Relaxed crystal structures

HfZrTi2P2 (Pmc21), relaxed in r2SCAN:
{"group": "Pmc2_1", "cell": {"a": 3.565, "b": 8.147, "c": 6.725}, "sites": [["Hf", "2a", 0, 0.42, 0.03], ["Zr", "2b", 0.5, 0.0825, 0.953], ["Ti", "2a", 0, 0.8085, 0.1268], ["Ti", "2b", 0.5, 0.6905, 0.858], ["P", "2a", 0, 0.8881, 0.753], ["P", "2b", 0.5, 0.6096, 0.2322]]}

ZrTi2Ge (Cmcm), relaxed in PBEsol:
{"group": "Cmcm", "cell": {"a": 3.814, "b": 19.174, "c": 3.815}, "sites": [["Zr", "4c", 0, 0.196, 0.25], ["Ti", "4c", 0, 0.5547, 0.25], ["Ti", "4c", 0, 0.9444, 0.25], ["Ge", "4c", 0, 0.3418, 0.25]]}

ZrTi2PdO (I4/mcm), relaxed in r2SCAN:
{"group": "I4/mcm", "cell": {"a": 5.645, "c": 9.234}, "sites": [["Zr", "4a", 0, 0, 0.25], ["Ti", "8h", 0.1852, 0.6852, 0], ["Pd", "4b", 0, 0.5, 0.25], ["O", "4c", 0, 0, 0]]}

ZrTi2PdO (Cmcm), relaxed in r2SCAN:
{"group": "Cmcm", "cell": {"a": 3.172, "b": 10.564, "c": 8.791}, "sites": [["Zr", "4c", 0, 0.9473, 0.25], ["Ti", "8f", 0, 0.6279, 0.0463], ["Pd", "4c", 0, 0.2353, 0.25], ["O", "4a", 0, 0, 0]]}
